Relaxed point defects in Sr3Hf2O7 (Ccce)

Each is one defect in a periodic cell, named by the atoms that it adds and removes. Nearby atoms may have rearranged, and its site needn't be the most stable one. Unless it was free, the lattice is the bulk crystal's, which may come from another functional.

One interstitial Ru atom (Hf16O56RuSr24, charge +2, atomic moments summing to 1.9 μB), loosely relaxed in r2SCAN:
97
Lattice="0 0 11.457 2.8643 -10.6428 5.7285 11.4573 0 5.7285" pbc="T T T"
O 1.201 -3.019 3.091
O 2.743 -5.26 4.206
Hf 2.874 -3.191 4.267
Sr 5.652 -1.301 4.377
O 3.024 -1.131 4.457
O 4.561 -3.397 5.431
O 4.096 -7.276 5.938
O 1.654 -3.25 5.929
O 7.419 -3.244 5.983
O 5.627 -1.157 6.971
O 11.284 -1.138 7
Sr 2.91 -9.316 7.073
Sr 2.846 -5.326 7.144
O 5.85 -5.341 7.128
Hf 5.72 -3.298 7.106
Sr 2.714 -1.295 7.057
Sr 8.624 -1.294 7.081
Hf 5.737 -7.445 7.164
Sr 8.607 -5.293 7.162
Hf 11.442 -3.206 7.178
O 5.499 -9.493 7.294
O 4.004 -3.231 8.295
O 7.408 -7.389 8.367
O 9.749 -3.225 8.402
O 4.538 -7.289 8.836
O 1.155 -3.173 8.832
O 6.848 -3.158 8.844
O 10.256 -7.182 8.856
Sr 5.137 -1.234 9.394
O 2.715 -5.313 9.909
O 8.804 -9.437 10.021
Sr 5.641 -9.336 9.982
Sr 11.448 -9.282 10.028
Hf 2.882 -7.388 10.027
Hf 8.595 -7.36 10.026
Sr 5.706 -5.365 10.007
Sr 11.537 -5.263 10.023
Hf 2.808 -3.278 10.012
Hf 8.53 -3.242 10.025
O 8.613 -1.037 10.046
O 2.967 -9.465 10.134
Sr 11.38 -1.309 10.108
O 2.792 -1.14 10.066
O 8.315 -5.251 10.153
O 12.672 -7.378 11.2
O 4.536 -3.363 11.179
O 10.234 -3.348 11.212
Ru 7.006 -0.857 11.226
O 6.955 -7.568 11.253
O 4.1 -7.203 11.69
O 9.796 -7.227 11.693
O 1.645 -3.224 11.69
O 7.511 -2.813 11.817
O 5.602 -1.049 12.615
Sr 8.693 -9.294 12.666
O 11.313 -9.464 12.81
O 6.032 -5.273 12.849
Sr 2.893 -1.292 12.785
O 11.398 -1.171 12.819
O 5.455 -9.47 12.946
Sr 2.885 -9.279 12.852
Hf 5.755 -7.438 12.896
Hf 11.478 -7.394 12.861
Sr 2.827 -5.293 12.906
Sr 8.64 -5.339 12.923
O 11.607 -5.329 12.943
Hf 5.746 -3.253 12.86
Hf 11.457 -3.274 12.881
Sr 8.919 -1.21 13.278
O 4.083 -3.191 14.025
O 7.412 -7.723 14.147
O 13.123 -7.534 14.091
O 9.807 -3.406 14.119
O 10.258 -7.339 14.549
O 4.587 -7.201 14.567
O 6.902 -3.1 14.572
Sr 11.576 -9.195 15.633
O 2.987 -9.43 15.75
Sr 5.554 -9.276 15.693
Hf 2.876 -7.344 15.722
O 8.383 -5.414 15.704
Sr 11.476 -5.319 15.73
Hf 8.628 -7.457 15.785
Sr 5.763 -5.327 15.776
Hf 8.585 -3.282 15.77
O 8.785 -1.204 15.82
Sr 11.475 -1.314 15.859
O 9.09 -9.678 16.082
O 6.984 -7.655 16.992
O 12.661 -7.362 16.959
O 10.23 -3.469 16.984
O 9.826 -7.219 17.448
Sr 8.729 -9.202 18.68
Hf 11.501 -7.341 18.66
O 11.615 -5.259 18.783
O 11.46 -9.383 18.903
O 13.22 -7.358 19.766

One interstitial Ru atom (Hf16O56RuSr24, charge +4, atomic moments summing to 1.9 μB), loosely relaxed in r2SCAN:
97
Lattice="0 0 11.457 2.8643 -10.6428 5.7285 11.4573 0 5.7285" pbc="T T T"
O 1.252 -3.351 3.022
O 3.041 -5.303 4.034
Hf 2.904 -3.2 4.24
Sr 5.772 -1.355 4.41
O 2.646 -1.161 4.471
O 4.514 -3.268 5.495
O 4.065 -7.32 5.93
O 1.629 -3.416 5.874
O 7.367 -3.38 5.923
Sr 8.55 -1.321 6.971
O 5.735 -9.464 7.144
Sr 2.945 -9.319 7.058
Hf 5.715 -3.24 7.142
Sr 2.784 -1.324 7.094
O 5.888 -1.172 7.064
O 11.639 -1.175 7.116
Hf 5.688 -7.358 7.177
Sr 2.882 -5.286 7.176
O 5.596 -5.302 7.191
Sr 8.511 -5.249 7.224
Hf 11.418 -3.211 7.159
O 7.324 -7.173 8.449
O 4.093 -3.111 8.393
O 9.8 -2.94 8.444
O 10.182 -7.696 8.77
O 4.538 -7.443 8.845
O 1.241 -3.379 8.784
O 6.972 -3.343 8.807
Sr 5.586 -1.481 9.864
Hf 2.899 -7.354 10.032
O 3.03 -5.318 9.968
Sr 5.686 -5.345 9.967
O 8.906 -5.267 9.973
Sr 11.517 -5.252 10.049
Hf 2.837 -3.251 10.033
Sr 11.598 -1.342 9.983
O 2.874 -9.479 10.073
O 8.273 -9.45 10.117
Sr 11.58 -9.322 10.124
Hf 8.593 -7.37 10.073
Hf 8.58 -3.28 10.065
O 2.721 -1.18 10.133
Sr 5.646 -9.33 10.165
O 8.071 -0.923 10.397
O 12.662 -7.206 11.171
O 6.981 -7.089 11.324
O 4.502 -3.222 11.291
O 10.188 -2.972 11.28
O 9.799 -7.501 11.694
O 4.076 -7.388 11.717
O 1.598 -3.46 11.661
O 7.387 -3.539 11.707
O 6.234 -0.808 12.364
O 5.851 -9.468 12.774
O 11.685 -9.475 12.775
Sr 2.869 -9.361 12.824
Sr 8.529 -9.358 12.828
Hf 11.484 -7.36 12.839
O 11.306 -5.322 12.811
Sr 2.706 -1.325 12.763
Hf 5.729 -7.43 12.926
Sr 2.838 -5.362 12.87
Sr 8.665 -5.411 12.897
Hf 5.735 -3.371 12.896
Hf 11.483 -3.236 12.879
Sr 8.666 -1.531 12.941
O 11.624 -1.175 13.021
O 5.498 -5.297 13.153
O 7.421 -7.425 14.147
O 13.153 -7.354 14.067
O 9.847 -3.346 14.135
O 4.219 -2.741 14.133
O 6.986 -3.177 14.498
O 4.551 -7.561 14.574
O 10.308 -7.476 14.571
Sr 11.954 -9.319 15.264
Hf 2.873 -7.394 15.717
Sr 11.457 -5.256 15.719
Sr 11.488 -1.308 15.72
O 8.616 -9.646 15.773
Hf 8.615 -7.402 15.751
Sr 5.673 -5.377 15.817
Hf 8.61 -3.261 15.756
O 8.547 -1.18 15.807
O 2.778 -9.465 15.872
Sr 5.714 -9.34 15.855
O 8.776 -5.403 15.876
O 12.612 -7.287 16.926
O 6.98 -7.374 17.003
O 10.233 -3.18 16.981
Ru 10.03 -9.993 17.112
O 9.745 -8.018 17.448
O 11.548 -9.671 18.303
Hf 11.421 -7.404 18.614
O 11.14 -5.405 18.642
Sr 8.166 -9.326 19.102
O 13.06 -7.488 19.772

One interstitial Ru atom (Hf16O56RuSr24), loosely relaxed in r2SCAN:
97
Lattice="0 0 11.457 2.8643 -10.6428 5.7285 11.4573 0 5.7285" pbc="T T T"
O 1.167 -3.245 3.13
O 2.863 -5.324 4.325
Hf 2.856 -3.229 4.28
Sr 5.73 -1.312 4.304
O 2.885 -1.155 4.274
O 4.54 -3.257 5.466
O 4.011 -7.393 6.003
O 1.688 -3.238 5.972
O 7.355 -3.2 5.97
O 5.724 -9.496 7.137
Sr 2.863 -9.354 7.14
Hf 5.709 -7.433 7.147
Sr 2.927 -5.296 7.085
Sr 8.622 -1.331 7.127
O 5.652 -5.314 7.161
Hf 11.448 -3.252 7.165
Hf 5.677 -3.174 7.161
Sr 2.816 -1.301 7.168
O 11.488 -1.158 7.157
O 5.697 -1.127 7.203
Sr 8.176 -5.183 7.581
O 4.007 -3.224 8.319
O 7.377 -7.424 8.373
O 9.78 -3.193 8.403
O 10.277 -7.378 8.848
O 1.216 -3.215 8.809
O 4.587 -7.413 8.865
O 6.899 -3.288 8.852
O 2.902 -9.515 9.969
O 8.594 -9.498 10.024
Sr 5.773 -9.343 10.013
Sr 11.474 -9.345 9.96
Hf 2.916 -7.468 10.021
Hf 8.599 -7.431 10.039
O 2.94 -5.328 10.017
Sr 11.446 -5.312 10.035
Hf 2.883 -3.21 10.036
Sr 5.73 -1.291 10.042
Sr 11.468 -1.324 9.996
Sr 5.668 -5.347 10.098
O 8.581 -5.314 10.098
Hf 8.583 -3.178 10.084
O 2.874 -1.147 10.051
O 8.516 -1.125 10.057
O 12.616 -7.406 11.145
O 6.906 -7.406 11.21
O 4.582 -3.253 11.18
O 10.288 -3.23 11.195
O 4.054 -7.382 11.715
O 9.763 -7.414 11.713
O 1.689 -3.266 11.706
O 7.435 -3.238 11.765
Hf 11.468 -7.467 12.825
O 11.47 -5.33 12.812
O 5.706 -9.49 12.91
O 11.537 -9.519 12.853
Sr 2.862 -9.329 12.878
Sr 8.589 -9.318 12.921
Hf 5.738 -7.416 12.902
Sr 2.861 -5.333 12.875
O 5.734 -5.319 12.861
Sr 8.604 -5.334 12.875
Hf 5.722 -3.225 12.902
Hf 11.451 -3.214 12.872
Sr 2.841 -1.314 12.888
Sr 8.576 -1.299 12.949
O 5.7 -1.145 12.905
O 11.453 -1.146 12.882
O 4.012 -3.286 14.038
O 7.425 -7.4 14.053
O 13.151 -7.354 14.058
O 9.772 -3.267 14.061
O 10.269 -7.45 14.504
O 4.583 -7.356 14.603
O 6.873 -3.238 14.594
Sr 11.875 -5.457 15.33
O 8.477 -5.321 15.638
O 2.887 -9.499 15.726
O 8.555 -9.488 15.744
Sr 5.751 -9.33 15.747
Hf 2.873 -7.419 15.737
Hf 8.602 -7.391 15.746
O 8.592 -1.156 15.7
Sr 11.422 -9.31 15.784
Sr 5.731 -5.31 15.764
Hf 8.582 -3.249 15.754
Sr 11.467 -1.322 15.76
O 6.906 -7.382 16.935
O 12.697 -7.446 16.94
O 10.229 -3.17 16.975
Ru 10.024 -5.33 17.183
O 9.829 -7.495 17.386
Sr 8.579 -9.322 18.619
Hf 11.469 -7.395 18.614
O 11.476 -9.489 18.676
O 11.571 -5.324 18.727
O 13.18 -7.4 19.774

One interstitial Ru atom (Hf16O56RuSr24, charge +1, atomic moments summing to 1 μB), loosely relaxed in r2SCAN:
97
Lattice="0 0 11.457 2.8643 -10.6428 5.7285 11.4573 0 5.7285" pbc="T T T"
O 1.173 -3.356 3.118
Sr 5.755 -1.311 4.224
O 3.071 -5.319 4.312
Hf 2.856 -3.23 4.277
O 2.683 -1.154 4.337
O 4.519 -3.124 5.496
O 1.663 -3.377 5.95
O 4.036 -7.494 5.984
O 7.355 -3.327 5.963
O 5.911 -9.496 7.063
Sr 2.95 -5.314 7.076
Sr 2.766 -1.313 7.09
Sr 8.519 -1.309 7.096
Sr 2.826 -9.357 7.192
Hf 5.714 -7.447 7.151
O 5.571 -5.315 7.19
Hf 5.678 -3.164 7.159
Hf 11.444 -3.216 7.178
O 11.644 -1.169 7.157
O 5.921 -1.135 7.266
Sr 8.115 -5.187 7.611
O 4.028 -3.11 8.342
O 7.36 -7.372 8.4
O 9.761 -3.085 8.382
O 4.565 -7.532 8.84
O 10.27 -7.538 8.834
O 1.233 -3.271 8.783
O 6.898 -3.369 8.864
O 2.673 -9.509 9.915
O 8.411 -9.503 10.04
Hf 2.916 -7.479 10.023
Hf 8.606 -7.441 10.048
O 3.023 -5.328 9.991
Sr 11.411 -5.308 10.043
Hf 2.879 -3.197 10.031
Sr 5.769 -1.287 9.99
Sr 11.534 -1.312 9.993
Sr 11.533 -9.35 10.051
Sr 5.826 -9.331 10.089
Sr 5.644 -5.33 10.107
O 8.751 -5.32 10.052
Hf 8.584 -3.175 10.076
O 2.683 -1.148 10.124
O 8.356 -1.137 10.128
O 6.931 -7.269 11.232
O 12.636 -7.27 11.164
O 4.558 -3.15 11.198
O 10.272 -3.136 11.203
O 4.074 -7.518 11.686
O 9.779 -7.509 11.707
O 1.656 -3.387 11.692
O 7.416 -3.373 11.746
O 5.91 -9.49 12.847
O 11.697 -9.507 12.782
Hf 11.467 -7.469 12.835
Sr 2.804 -1.309 12.83
Sr 8.517 -9.332 12.92
Hf 5.738 -7.414 12.905
Sr 2.892 -5.323 12.873
O 5.524 -5.324 12.87
Sr 8.639 -5.335 12.867
O 11.3 -5.324 12.859
Hf 5.718 -3.233 12.894
Hf 11.445 -3.203 12.863
Sr 8.518 -1.293 12.858
O 11.638 -1.141 12.865
Sr 2.839 -9.334 12.959
O 5.897 -1.153 12.961
O 13.153 -7.275 14.047
O 7.42 -7.288 14.063
O 4.027 -3.146 14.058
O 9.781 -3.106 14.077
O 10.289 -7.558 14.528
O 4.567 -7.496 14.581
O 6.881 -3.369 14.583
Sr 11.936 -5.455 15.3
O 8.71 -5.316 15.606
O 2.697 -9.49 15.677
O 8.403 -9.476 15.748
Hf 2.876 -7.41 15.745
Hf 8.606 -7.428 15.732
Hf 8.563 -3.204 15.732
Sr 11.521 -1.324 15.723
Sr 5.787 -9.335 15.809
Sr 11.531 -9.334 15.814
Sr 5.702 -5.321 15.766
O 8.404 -1.156 15.777
O 6.937 -7.259 16.947
O 12.696 -7.317 16.947
O 10.228 -3.164 16.964
Ru 10.025 -5.325 17.183
O 9.824 -7.486 17.402
O 11.65 -9.488 18.592
Sr 8.531 -9.319 18.647
Hf 11.488 -7.44 18.635
O 11.338 -5.329 18.76
O 13.17 -7.274 19.784

One interstitial Ru atom (Hf16O56RuSr24, charge +3, atomic moments summing to 2.8 μB), loosely relaxed in r2SCAN:
97
Lattice="0 0 11.457 2.8643 -10.6428 5.7285 11.4573 0 5.7285" pbc="T T T"
O 1.193 -3.052 3.089
O 2.75 -5.269 4.196
Hf 2.859 -3.2 4.269
Sr 5.634 -1.295 4.38
O 2.992 -1.135 4.427
O 4.55 -3.381 5.429
O 4.107 -7.274 5.924
O 1.646 -3.262 5.926
O 7.416 -3.213 5.975
Sr 2.719 -1.297 7.043
O 5.587 -1.15 6.982
O 11.305 -1.146 7.007
Sr 2.922 -9.312 7.078
Sr 2.846 -5.333 7.147
O 5.868 -5.333 7.093
Hf 5.72 -3.293 7.096
Sr 8.637 -1.282 7.069
Hf 5.735 -7.44 7.157
Sr 8.609 -5.286 7.165
Hf 11.448 -3.218 7.168
O 5.519 -9.488 7.317
O 4.009 -3.249 8.296
O 7.391 -7.352 8.379
O 9.745 -3.226 8.386
O 4.532 -7.278 8.821
O 10.24 -7.188 8.841
O 1.159 -3.189 8.835
O 6.853 -3.135 8.846
Sr 5.119 -1.279 9.392
O 2.727 -5.313 9.927
O 8.775 -9.433 10.009
Sr 5.638 -9.328 9.988
Sr 11.437 -9.262 10.023
Hf 2.891 -7.385 10.028
Hf 8.591 -7.355 10.027
Sr 5.705 -5.364 10.004
Sr 11.544 -5.278 10.014
Hf 2.811 -3.283 10.015
Hf 8.56 -3.259 10
O 2.953 -9.464 10.12
Sr 11.423 -1.311 10.118
O 2.791 -1.143 10.054
O 8.628 -1.04 10.079
O 8.316 -5.243 10.163
O 12.674 -7.376 11.21
O 4.558 -3.326 11.169
O 10.222 -3.347 11.219
O 6.963 -7.554 11.265
Ru 7.043 -0.858 11.264
O 4.108 -7.205 11.686
O 9.802 -7.229 11.684
O 1.651 -3.236 11.691
O 7.477 -2.752 11.767
O 5.641 -1.035 12.634
Sr 8.69 -9.295 12.655
O 11.317 -9.464 12.827
Sr 2.904 -9.274 12.842
Sr 2.861 -1.287 12.797
O 11.408 -1.172 12.836
O 5.456 -9.471 12.934
Hf 5.755 -7.446 12.896
Hf 11.475 -7.394 12.863
Sr 2.806 -5.319 12.909
O 6.044 -5.267 12.859
Sr 8.657 -5.325 12.893
O 11.588 -5.332 12.949
Hf 5.73 -3.266 12.875
Hf 11.462 -3.277 12.887
Sr 8.974 -1.186 13.332
O 4.083 -3.194 14.025
O 13.116 -7.523 14.099
O 9.803 -3.402 14.12
O 7.403 -7.77 14.17
O 6.919 -3.052 14.547
O 10.235 -7.352 14.554
O 4.571 -7.202 14.554
Sr 11.616 -9.186 15.605
Sr 5.544 -9.277 15.69
Hf 2.871 -7.358 15.722
O 8.329 -5.387 15.695
Sr 11.506 -5.314 15.729
O 2.986 -9.436 15.751
Hf 8.603 -7.345 15.777
Sr 5.702 -5.309 15.772
Hf 8.586 -3.245 15.771
O 8.819 -1.184 15.828
Sr 11.507 -1.308 15.87
O 9.206 -9.859 16.193
O 7.014 -7.713 17.005
O 12.666 -7.365 16.963
O 10.223 -3.48 16.981
O 9.808 -7.237 17.428
Hf 11.483 -7.357 18.645
Sr 8.676 -9.17 18.706
O 11.598 -5.274 18.762
O 11.413 -9.407 18.866
O 13.185 -7.388 19.779

One interstitial O atom (Hf16O57Sr24), relaxed in r2SCAN with the lattice free:
97
Lattice="11.5906 0.0015 -0.0101 -2.9015 10.479 5.7331 -0.0025 -21.0044 0.0839" pbc="T T T"
O 4.107 -7.479 0.247
O 9.905 -7.498 0.239
O 1.627 -3.358 0.211
O 7.033 -18.079 0.263
O 1.238 -17.959 0.297
O 4.545 -13.907 0.263
O 10.355 -13.848 0.284
O 7.437 -3.469 0.256
O 8.442 -15.783 1.332
Sr 5.761 -11.825 1.327
O 6.095 -9.383 1.278
Sr -0.102 -11.794 1.425
O 0.244 -9.363 1.401
O -0.329 -5.231 1.354
Sr 2.917 -5.235 1.446
Hf 5.789 -3.202 1.445
Sr 2.832 -1.301 1.398
O 3.174 1.132 1.352
Hf 2.895 -17.811 1.535
Hf 8.69 -17.837 1.522
Sr 5.848 -15.775 1.463
Sr 0.016 -15.738 1.514
Hf 2.896 -13.664 1.491
Hf 8.661 -13.71 1.483
O 3.163 -11.607 1.541
Sr 2.8 -9.194 1.549
Hf -0.011 -7.303 1.474
Hf 5.776 -7.344 1.468
O 5.481 -5.275 1.506
Sr 8.695 -5.275 1.461
Hf -0.024 -3.163 1.455
O 8.986 1.114 1.463
Sr -0.059 1.301 1.545
Sr 5.704 1.285 1.526
O 2.606 -15.735 1.553
O 8.919 -11.646 1.632
Sr 8.613 -9.213 1.565
Sr 8.588 -1.305 1.555
O 0.303 -1.12 1.62
O 6.024 -1.14 1.594
O 7.012 -13.773 2.7
O 1.219 -13.501 2.732
O 7.436 -7.151 2.71
O 1.65 -7.05 2.688
O 4.107 -3.061 2.678
O 9.937 -3.06 2.723
O -1.235 3.423 2.654
O 4.565 3.416 2.656
O 9.919 -13.944 3.144
O 4.545 -7.571 3.117
O -1.227 -7.411 3.135
O 1.232 -3.468 3.104
O 7.027 -3.402 3.124
O 1.662 2.996 3.091
O 7.459 3.109 3.09
O 4.104 -13.794 3.199
O 6.123 -11.567 3.819
Sr 2.73 -11.793 4.232
O 2.503 -9.378 4.224
Sr 5.841 -1.314 4.233
O -0.296 1.116 4.239
O 5.526 1.131 4.204
Sr 8.775 -11.807 4.277
O 8.518 -9.389 4.282
Sr 5.783 -5.289 4.349
Hf 2.892 -3.221 4.316
Sr 0.07 -1.308 4.266
Hf -0.005 3.169 4.326
Hf 5.781 3.185 4.331
O 0.305 5.24 4.321
Sr 8.63 5.249 4.323
Sr 2.88 5.266 4.311
Hf -0.022 7.292 4.293
Hf 5.777 7.315 4.313
O -0.225 -11.637 4.439
Hf 2.881 -7.354 4.358
Hf 8.699 -7.335 4.372
Sr -0.05 -5.26 4.366
O 3.23 -5.284 4.395
O 8.939 -5.26 4.4
Hf 8.68 -3.196 4.358
O 2.609 -1.153 4.363
O 8.401 -1.125 4.372
Sr 2.963 1.281 4.399
Sr 8.744 1.307 4.383
O 6.05 5.28 4.388
Sr 0 -9.194 4.464
Sr 5.886 -9.185 4.468
O 5.139 -11.551 4.922
O -1.676 3.378 5.534
O 4.117 3.403 5.537
O 1.64 7.445 5.545
O 7.029 -7.208 5.576
O 1.231 -7.103 5.594
O -1.246 -3.024 5.592
O 4.537 -2.983 5.572
O 7.4 7.607 5.563

One Hf vacancy (Hf15O56Sr24), relaxed in r2SCAN:
95
Lattice="11.4573 0 0 14.3216 -10.6428 5.7285 -14.3216 -10.6428 -5.7285" pbc="T T T"
Sr -2.844 -9.342 -4.482
Sr -8.588 -9.377 -4.372
Sr 0.047 -11.943 -4.205
O -0.234 -9.477 -4.196
Sr -5.696 -11.894 -4.143
O -8.889 -11.801 -4.144
O -3.121 -11.664 -3.991
O -6.025 -9.464 -3.953
O 1.12 -14.199 -3.171
O -4.634 -13.998 -3.142
O 1.703 -7.52 -3.104
O -4.014 -7.44 -3.107
O -1.738 -13.867 -2.634
O 3.993 -13.78 -2.587
O 4.551 -7.112 -2.549
O -1.076 -7.229 -2.423
Sr -2.908 -16.042 -1.637
O 0.162 -11.851 -1.584
Sr -0.004 -9.385 -1.603
Hf -0.036 -13.937 -1.495
Hf -2.894 -7.386 -1.541
Hf 2.903 -7.371 -1.483
Hf 0.01 -18.081 -1.422
Hf 5.699 -18.089 -1.426
Sr 2.913 -15.951 -1.416
O 5.511 -15.956 -1.352
Hf 5.709 -13.857 -1.427
Sr -2.895 -11.929 -1.424
Sr 2.792 -11.938 -1.42
O 5.888 -11.769 -1.438
O 3.059 -9.449 -1.364
Sr 5.611 -9.333 -1.395
Sr -0.077 -5.152 -1.377
Hf 2.849 -3.219 -1.421
Hf -2.89 -3.112 -1.441
O -0.302 -16.004 -1.31
Sr 5.79 -5.266 -1.33
O 2.497 -5.336 -1.247
O -2.525 -9.37 -1.126
O 8.656 -5.348 -1.096
O 1.647 -14.003 -0.265
O 7.423 -13.988 -0.302
O 4.55 -3.333 -0.288
O 10.217 -2.926 -0.285
O 9.756 -18.422 -0.211
O 3.976 -18.161 -0.209
O 1.151 -7.697 -0.072
O 7.067 -7.525 -0.147
O 10.266 -13.729 0.232
O 1.61 -2.897 0.192
O 7.32 -2.884 0.169
O 6.859 -17.974 0.297
O 4.538 -13.747 0.262
O 4.025 -7.238 0.271
O 1.11 -17.849 0.392
O 11.414 -8.127 0.593
O 11.562 -9.523 1.052
O 8.784 -16.022 1.244
O 11.401 -5.099 1.161
Sr 11.364 -15.874 1.319
Sr 14.338 -9.271 1.343
O 6.076 -5.297 1.335
Hf 8.548 -18.099 1.382
Sr 5.658 -15.976 1.366
O 14.527 -15.955 1.401
Hf 8.569 -13.943 1.396
Hf 14.314 -13.886 1.42
Sr 11.547 -12.013 1.354
O 14.11 -11.783 1.446
O 5.588 -9.467 1.42
Sr 8.488 -9.341 1.409
Sr 13.871 -5.522 1.424
Hf 5.699 -3.236 1.439
Hf 11.401 -3.116 1.401
Hf 14.284 -18.034 1.452
Sr 5.788 -11.962 1.489
O 8.422 -11.823 1.513
Hf 5.71 -7.34 1.452
Sr 8.775 -5.422 1.55
O 6.883 -14.152 2.592
O 12.623 -14.082 2.609
O 13.182 -7.583 2.731
O 7.308 -7.55 2.692
O 10.047 -7.242 3.012
O 9.761 -14.042 3.096
O 15.486 -13.796 3.098
O 16.031 -7.204 3.16
Sr 11.439 -9.097 3.734
O 11.474 -11.727 3.864
Sr 14.302 -11.886 4.147
O 17.412 -11.81 4.089
Sr 20.049 -11.974 4.238
Sr 17.2 -9.342 4.188
O 20.155 -9.522 4.332
O 14.686 -9.509 4.413

N in place of one O atom (Hf16NO55Sr24, charge -1), relaxed in r2SCAN:
96
Lattice="0 0 11.457 2.8643 -10.6428 5.7285 11.4573 0 5.7285" pbc="T T T"
O 1.183 -3.136 3.112
O 3.09 -1.164 4.19
O 2.657 -5.317 4.304
Hf 2.869 -3.23 4.3
Sr 5.678 -1.3 4.336
O 4.557 -3.393 5.468
O 4.052 -7.235 5.982
O 1.679 -3.095 5.965
O 7.424 -3.143 5.985
Sr 2.957 -9.338 7.132
O 11.208 -1.159 7.144
O 5.551 -1.145 7.086
O 5.567 -9.49 7.154
Hf 5.733 -7.412 7.157
Sr 2.852 -5.305 7.194
O 5.914 -5.317 7.196
Sr 8.552 -5.329 7.169
Hf 5.727 -3.219 7.163
Hf 11.46 -3.234 7.173
Sr 8.63 -1.316 7.233
Sr 2.9 -1.31 7.296
O 7.427 -7.528 8.329
O 4.064 -3.33 8.338
O 9.779 -3.431 8.353
O 4.556 -7.329 8.833
O 10.271 -7.211 8.843
O 6.911 -3.099 8.836
O 1.189 -3.013 8.812
Sr 5.62 -9.344 9.995
Sr 11.405 -9.326 9.964
Hf 2.847 -7.35 10.015
Hf 8.585 -7.397 10.014
N 2.671 -5.316 10.023
Sr 5.681 -5.32 10.026
O 8.33 -5.322 10.021
Sr 11.5 -5.318 10.027
Hf 2.847 -3.284 10.037
Hf 8.579 -3.244 10.035
O 8.792 -1.17 9.953
O 3.086 -1.089 9.958
O 3.075 -9.547 10.083
O 8.814 -9.471 10.087
Sr 5.632 -1.303 10.058
Sr 11.389 -1.328 10.083
O 6.917 -7.552 11.216
O 12.626 -7.496 11.199
O 10.262 -3.437 11.21
O 4.554 -3.311 11.223
O 4.064 -7.299 11.71
O 9.776 -7.207 11.701
O 7.425 -3.115 11.723
O 1.652 -3.022 11.699
Sr 2.895 -9.332 12.753
Sr 8.642 -9.319 12.785
O 11.203 -1.155 12.79
O 5.528 -9.491 12.946
O 11.221 -9.482 12.904
Hf 5.726 -7.426 12.884
Hf 11.461 -7.403 12.876
Sr 2.854 -5.334 12.859
O 5.933 -5.326 12.863
Sr 8.562 -5.311 12.889
O 11.693 -5.313 12.921
Hf 5.736 -3.233 12.897
Hf 11.457 -3.217 12.896
Sr 2.965 -1.31 12.928
O 5.568 -1.152 12.903
Sr 8.629 -1.303 12.974
O 13.115 -7.608 14.072
O 7.414 -7.531 14.075
O 4.057 -3.42 14.069
O 9.78 -3.394 14.074
O 4.547 -7.235 14.576
O 10.271 -7.247 14.563
O 6.913 -3.138 14.581
Sr 11.429 -9.337 15.645
Sr 5.664 -9.314 15.72
Hf 8.6 -7.409 15.745
O 8.388 -5.321 15.739
O 8.791 -1.16 15.702
O 8.807 -9.475 15.84
Hf 2.864 -7.403 15.753
Sr 5.756 -5.318 15.751
Sr 11.485 -5.321 15.754
Hf 8.6 -3.237 15.764
O 3.055 -9.473 15.852
Sr 11.427 -1.301 15.869
O 6.918 -7.481 16.935
O 10.273 -3.399 16.941
O 12.643 -7.617 16.964
O 9.785 -7.228 17.436
Sr 8.655 -9.331 18.543
Hf 11.461 -7.411 18.612
O 11.701 -5.322 18.591
O 11.232 -9.482 18.725
O 13.141 -7.532 19.808

N in place of one O atom (Hf16NO55Sr24, charge +1, atomic moments summing to 1.4 μB), relaxed in r2SCAN:
96
Lattice="0 0 11.457 2.8643 -10.6428 5.7285 11.4573 0 5.7285" pbc="T T T"
O 1.203 -3.084 3.1
O 2.635 -5.318 4.284
Hf 2.864 -3.227 4.309
O 3.103 -1.161 4.257
Sr 5.684 -1.32 4.378
O 4.525 -3.422 5.506
O 4.067 -7.235 5.944
O 1.673 -3.114 5.978
O 7.393 -3.129 5.985
Sr 2.918 -9.351 6.998
Sr 2.839 -5.318 7.072
O 5.51 -1.172 7.133
O 11.236 -1.154 7.084
O 5.503 -9.482 7.171
Hf 5.728 -7.415 7.162
O 5.94 -5.33 7.199
Sr 8.561 -5.311 7.177
Hf 5.721 -3.247 7.188
Hf 11.459 -3.217 7.164
Sr 2.937 -1.279 7.174
Sr 8.646 -1.314 7.243
O 7.405 -7.553 8.351
O 4.025 -3.452 8.368
O 9.801 -3.376 8.368
O 10.272 -7.283 8.817
O 4.53 -7.275 8.85
O 1.188 -3.18 8.886
O 6.911 -3.122 8.854
O 3.114 -1.073 9.875
Sr 5.734 -9.343 10.006
Sr 11.383 -9.328 9.996
Hf 2.872 -7.578 10.007
Hf 8.597 -7.408 10.014
N 2.724 -5.317 10.011
Sr 5.777 -5.319 10.02
O 8.399 -5.32 9.986
Sr 11.458 -5.328 10.018
Hf 8.591 -3.234 10.04
Hf 2.876 -3.058 10.042
O 8.781 -1.158 9.977
O 8.786 -9.483 10.131
Sr 11.382 -1.351 10.106
Sr 5.729 -1.281 10.094
O 3.101 -9.562 10.198
O 6.919 -7.471 11.203
O 12.65 -7.516 11.209
O 4.536 -3.374 11.199
O 10.265 -3.403 11.241
O 4.032 -7.169 11.671
O 9.798 -7.221 11.688
O 1.702 -3.08 11.704
O 7.413 -3.128 11.714
O 5.507 -9.459 12.833
Sr 8.654 -9.327 12.813
O 5.522 -1.153 12.841
O 11.241 -9.489 12.881
Sr 2.938 -9.361 12.88
Hf 5.722 -7.386 12.864
Hf 11.46 -7.421 12.884
O 5.94 -5.309 12.901
Sr 8.556 -5.318 12.89
O 11.692 -5.337 12.917
Hf 11.465 -3.256 12.918
Hf 5.726 -3.224 12.899
O 11.27 -1.183 12.915
Sr 2.829 -5.317 12.968
Sr 2.921 -1.29 13.042
Sr 8.658 -1.314 12.963
O 7.38 -7.552 14.08
O 13.155 -7.587 14.073
O 4.057 -3.398 14.09
O 9.788 -3.413 14.1
O 4.523 -7.247 14.541
O 10.255 -7.274 14.552
O 6.9 -3.12 14.574
Sr 5.67 -9.285 15.704
Sr 11.363 -9.331 15.738
Hf 2.853 -7.409 15.733
Hf 8.577 -7.408 15.744
Sr 5.758 -5.321 15.748
O 8.393 -5.32 15.721
O 8.771 -1.158 15.674
O 3.061 -9.484 15.798
Sr 11.36 -5.325 15.751
Hf 8.569 -3.23 15.764
Sr 11.336 -1.315 15.782
O 8.807 -9.471 15.862
O 6.914 -7.495 16.947
O 12.642 -7.426 16.891
O 10.249 -3.396 16.951
O 9.793 -7.197 17.409
Sr 8.665 -9.321 18.538
O 11.285 -9.467 18.563
Hf 11.467 -7.393 18.597
O 11.676 -5.302 18.642
O 13.142 -7.52 19.784
